Relaxed crystal structures

CaMn2As2 (P-3m1), relaxed in r2SCAN+rVV10:
{"group": "P-3m1", "cell": {"a": 4.205, "c": 6.933}, "sites": [["Ca", "1a", 0, 0, 0], ["Mn", "2d", "1/3", "2/3", 0.6202], ["As", "2d", "1/3", "2/3", 0.2578]]}

CaMnO3 (Pm-3m), relaxed in r2SCAN+rVV10:
{"group": "Pm-3m", "cell": {"a": 3.712}, "sites": [["Ca", "1b", 0.5, 0.5, 0.5], ["Mn", "1a", 0, 0, 0], ["O", "3d", 0.5, 0, 0]]}

CaMn2N2 (I4/mmm), relaxed in r2SCAN+rVV10:
{"group": "I4/mmm", "cell": {"a": 3.402, "c": 10.678}, "sites": [["Ca", "2a", 0, 0, 0], ["Mn", "4d", 0, 0.5, 0.25], ["N", "4e", 0, 0, 0.3578]]}

CaMnNI (P-3m1), relaxed in r2SCAN+rVV10:
{"group": "P-3m1", "cell": {"a": 3.786, "c": 13.28}, "sites": [["Ca", "2c", 0, 0, 0.2874], ["Mn", "2d", "1/3", "2/3", 0.5521], ["N", "2d", "1/3", "2/3", 0.4022], ["I", "2d", "1/3", "2/3", 0.8678]]}

CaMn2As2 (I4/mmm), relaxed in r2SCAN+rVV10:
{"group": "I4/mmm", "cell": {"a": 3.984, "c": 12.655}, "sites": [["Ca", "2a", 0, 0, 0], ["Mn", "4d", 0, 0.5, 0.25], ["As", "4e", 0, 0, 0.3712]]}
